Relaxed point defects in CuO3Ba2 (Immm)

Each is one defect in a periodic cell, named by the atoms that it adds and removes. Nearby atoms may have rearranged, and its site needn't be the most stable one. Unless it was free, the lattice is the bulk crystal's, which may come from another functional.

One interstitial O atom (Ba8Cu4O13), relaxed in r2SCAN with the lattice free:
25
Lattice="-1.9198 -2.1295 -6.4048 7.6813 0.0045 -0.0021 5.7556 -6.3828 6.4043" pbc="T T T"
O 1.899 -2.174 -4.515
O 5.738 -2.161 -4.527
Ba 5.728 -6.429 -1.867
O 3.972 -4.281 -1.856
O 7.521 -4.304 -1.889
Ba 5.742 -2.147 -1.888
Ba 9.591 -6.346 -1.808
Ba 1.901 -2.234 -1.829
O 3.859 -6.7 0.008
O 7.619 -6.696 0.008
Cu 3.793 -4.271 0.013
Cu 7.687 -4.305 -0.016
O 9.581 -4.286 -0.003
O 3.861 -1.881 -0.011
O 7.621 -1.877 -0.012
Cu 3.822 -0.032 -0.002
Cu 7.663 -0.03 -0.003
Ba 9.58 -6.343 1.826
Ba 1.89 -2.231 1.804
Ba 5.739 -6.429 1.884
O 3.959 -4.272 1.885
O 7.508 -4.296 1.852
Ba 5.752 -2.148 1.864
O 5.742 -6.415 4.523
O 9.581 -6.403 4.511
